Relaxed surfaces of TmMn6Sn6 (P6/mmm)

Miller indices refer to the conventional cell with roughly a = 5.7 Å, c = 9.1 Å. A slab's termination, or an adsorbate's site, needn't be the most stable one. Unless it was free, the lattice is the bulk crystal's, which may come from another functional.

A (0001) slab (24 Mn, 24 Sn and 4 Tm atoms), relaxed in r2SCAN with the first 26 atoms held:
52
Lattice="5.6342 0 0 0 9.7247 0 0 0 31.9706" pbc="T T F"
Tm 0 0.079 12.191
Sn 2.817 1.73 12.197
Sn 0 3.29 12.186
Tm 2.817 4.941 12.191
Sn 0 6.592 12.197
Sn 2.817 8.153 12.186
Mn 2.817 0.111 14.405
Mn 1.409 2.524 14.441
Mn 4.225 2.524 14.441
Mn 0 4.973 14.405
Mn 1.408 7.386 14.441
Mn 4.226 7.386 14.441
Sn 0 0.132 15.25
Sn 2.817 4.995 15.25
Sn 2.817 1.715 16.732
Sn 0 3.384 16.721
Sn 0 6.577 16.732
Sn 2.817 8.246 16.721
Sn 0 0.104 18.203
Sn 2.817 4.966 18.203
Mn 2.817 0.126 19.048
Mn 1.408 2.575 19.012
Mn 4.226 2.575 19.012
Mn 0 4.988 19.048
Mn 1.409 7.437 19.012
Mn 4.225 7.437 19.012
Sn 2.817 1.737 7.498
Sn 0 3.374 7.5
Sn 0 6.599 7.498
Sn 2.817 8.236 7.5
Sn 0 0.039 9.11
Sn 2.817 4.902 9.11
Mn 2.817 0.078 9.924
Mn 1.404 2.488 9.908
Mn 4.231 2.488 9.908
Mn 0 4.94 9.924
Mn 1.413 7.35 9.908
Mn 4.221 7.35 9.908
Tm 0 0.147 21.214
Tm 2.817 5.01 21.214
Sn 2.817 1.779 21.272
Sn 0 3.362 21.26
Sn 0 6.641 21.272
Sn 2.817 8.224 21.26
Mn 2.817 0.136 23.583
Mn 1.434 2.569 23.619
Mn 4.2 2.569 23.619
Mn 0 4.998 23.583
Mn 1.383 7.432 23.619
Mn 4.251 7.432 23.619
Sn 0 0.139 24.376
Sn 2.817 5.002 24.376

A (10-11) slab (24 Mn, 24 Sn and 4 Tm atoms), relaxed in r2SCAN:
52
Lattice="5.6342 0 0 -2.8171 10.2547 0 0 0 31.151" pbc="T T F"
Sn 0 1.544 7.538
Sn 2.817 4.996 7.717
Mn 0 4.266 7.897
Sn 0 6.989 8.129
Mn -1.368 9.532 8.147
Mn 1.368 9.532 8.147
Tm 2.817 2.175 9.07
Sn 2.817 7.703 9.692
Mn 0 0.336 10.189
Mn -1.404 5.383 10.177
Mn 1.404 5.383 10.177
Sn 0 3.007 10.507
Sn 0 9.878 10.715
Sn 0 7.222 11.921
Sn 2.817 3.772 11.951
Mn 2.817 6.513 12.333
Mn 1.394 1.458 12.356
Mn 4.24 1.458 12.356
Sn 2.817 9.284 12.689
Tm 0 4.538 13.399
Sn 0 10.068 14.17
Mn 2.817 2.599 14.478
Mn -1.403 7.653 14.517
Mn 1.403 7.653 14.517
Sn 0 1.862 14.899
Sn 2.817 5.308 14.87
Sn 0 6.033 16.281
Sn 2.817 9.478 16.252
Mn 1.414 3.688 16.633
Mn 4.221 3.688 16.633
Mn 0 8.741 16.673
Sn 2.817 1.273 16.981
Tm 2.817 6.803 17.751
Sn 0 2.057 18.462
Mn 0 4.827 18.818
Mn -1.423 9.883 18.794
Mn 1.423 9.883 18.794
Sn 2.817 4.119 19.229
Sn 0 7.568 19.2
Sn 2.817 1.464 20.435
Sn 2.817 8.334 20.643
Mn 0 0.75 20.962
Mn -1.414 5.958 20.973
Mn 1.414 5.958 20.973
Sn 0 3.639 21.459
Tm 0 9.166 22.081
Mn 1.449 1.809 23.004
Mn 4.185 1.809 23.004
Sn 2.817 4.352 23.021
Mn 2.817 7.076 23.254
Sn 0 6.345 23.433
Sn 2.817 9.797 23.612

A (10-10) slab (36 Mn, 36 Sn and 6 Tm atoms), relaxed in r2SCAN with the first 26 atoms held:
78
Lattice="10.6346 0 0 -4.7677 9.5862 0 0 0 28.3287" pbc="T T F"
Tm 0.052 0.003 12.538
Mn 3.431 1.214 12.535
Sn 8.101 1.639 12.525
Mn -0.394 3.585 12.542
Tm 2.985 4.796 12.538
Mn 6.364 6.007 12.535
Sn 0.4 6.432 12.525
Mn 2.539 8.378 12.542
Sn 5.57 3.16 12.552
Sn -2.131 7.953 12.552
Sn 1.536 2.425 14.148
Sn 4.469 7.218 14.148
Sn -2.339 4.782 14.175
Sn 0.594 9.575 14.175
Mn 2.672 0.023 14.982
Mn -1.076 2.381 14.97
Mn 4.178 2.414 14.974
Mn 0.352 4.783 14.978
Mn 5.605 4.816 14.982
Mn -3.524 7.207 14.974
Mn 1.857 7.174 14.97
Mn 3.285 9.576 14.978
Sn 6.868 2.415 15.777
Sn 2.993 4.772 15.804
Sn -0.833 7.208 15.777
Sn -4.708 9.565 15.804
Sn 4.119 0.768 7.542
Sn 7.052 5.561 7.542
Mn 8.772 1.184 7.63
Mn 4.886 3.609 7.582
Sn -1.062 3.968 7.565
Mn 1.071 5.977 7.63
Mn -2.816 8.402 7.582
Sn 1.871 8.761 7.565
Tm 1.567 2.375 7.861
Tm 4.5 7.168 7.861
Sn 0.057 0.029 9.168
Sn 6.812 2.369 9.228
Sn 2.991 4.822 9.168
Sn -0.889 7.162 9.228
Mn 2.695 0.028 10.11
Mn -1.124 2.381 10.103
Mn 4.093 2.422 10.086
Mn 0.368 4.76 10.083
Mn 5.628 4.821 10.11
Mn 1.809 7.174 10.103
Mn 7.026 7.215 10.086
Mn 3.301 9.553 10.083
Sn 5.384 0.021 10.835
Sn -2.317 4.814 10.835
Sn 1.504 2.381 10.985
Sn 4.437 7.174 10.985
Sn -1.058 4.055 17.333
Sn 1.876 8.848 17.333
Sn 4.126 0.764 17.378
Mn 8.793 1.196 17.416
Mn 4.909 3.577 17.423
Sn 7.059 5.557 17.378
Mn 1.092 5.989 17.416
Mn -2.792 8.37 17.423
Tm 1.534 2.422 17.465
Tm 4.467 7.215 17.465
Sn 0.117 0.048 19.221
Sn 6.866 2.385 19.222
Sn 3.051 4.841 19.221
Sn -0.836 7.178 19.222
Mn -1.023 2.486 19.73
Mn 1.91 7.28 19.73
Mn 2.785 0.047 19.796
Mn 4.136 2.373 19.803
Mn 0.377 4.7 19.789
Mn 5.719 4.84 19.796
Mn 7.069 7.166 19.803
Mn 3.311 9.493 19.789
Sn 5.4 0.023 20.71
Sn -2.301 4.816 20.71
Sn 1.535 2.338 20.842
Sn 4.469 7.131 20.842

A (10-13) slab (24 Mn, 24 Sn and 4 Tm atoms), relaxed in r2SCAN:
52
Lattice="5.6342 0 0 -2.8171 17.1104 0 0 0 28.2769" pbc="T T F"
Sn 2.817 1.196 7.822
Mn 0 0.617 8.352
Sn 2.817 15.137 9.334
Mn 1.432 2.654 9.679
Mn 4.203 2.654 9.679
Sn 2.817 7.476 9.799
Sn 0 5.051 10.267
Tm 0 16.405 10.311
Sn 0 8.649 10.494
Mn 2.817 4.736 10.87
Mn -1.36 13.493 10.951
Mn 1.36 13.493 10.951
Sn 0 0.733 11.237
Sn 2.817 2.148 12.092
Sn 0 11.286 12.107
Mn 1.385 6.666 12.182
Mn 4.25 6.666 12.182
Mn 2.817 15.378 12.295
Sn 2.817 9.072 12.626
Tm 0 3.489 12.956
Sn 0 15.084 13.052
Sn 2.817 12.628 13.159
Mn 0 8.794 13.365
Mn 1.415 0.356 13.625
Mn 4.22 0.356 13.625
Sn 2.817 4.845 13.73
Sn 0 6.287 14.546
Mn -1.402 10.777 14.651
Mn 1.402 10.777 14.651
Mn 2.817 2.338 14.911
Sn 2.817 15.616 15.117
Sn 0 13.16 15.223
Tm 2.817 7.644 15.319
Sn 0 2.061 15.65
Mn 2.817 12.865 15.981
Mn 1.433 4.467 16.093
Mn 4.202 4.467 16.093
Sn 0 8.985 16.184
Sn 0 16.957 16.169
Sn 2.817 10.399 17.039
Mn -1.36 14.75 17.326
Mn 1.36 14.75 17.326
Mn 0 6.397 17.407
Sn 2.817 2.483 17.781
Sn 2.817 6.082 18.008
Tm 0 11.838 17.965
Sn 0 3.656 18.477
Mn -1.386 8.479 18.597
Mn 1.386 8.479 18.597
Sn 2.817 13.106 18.943
Mn 2.817 10.515 19.924
Sn 0 9.937 20.454
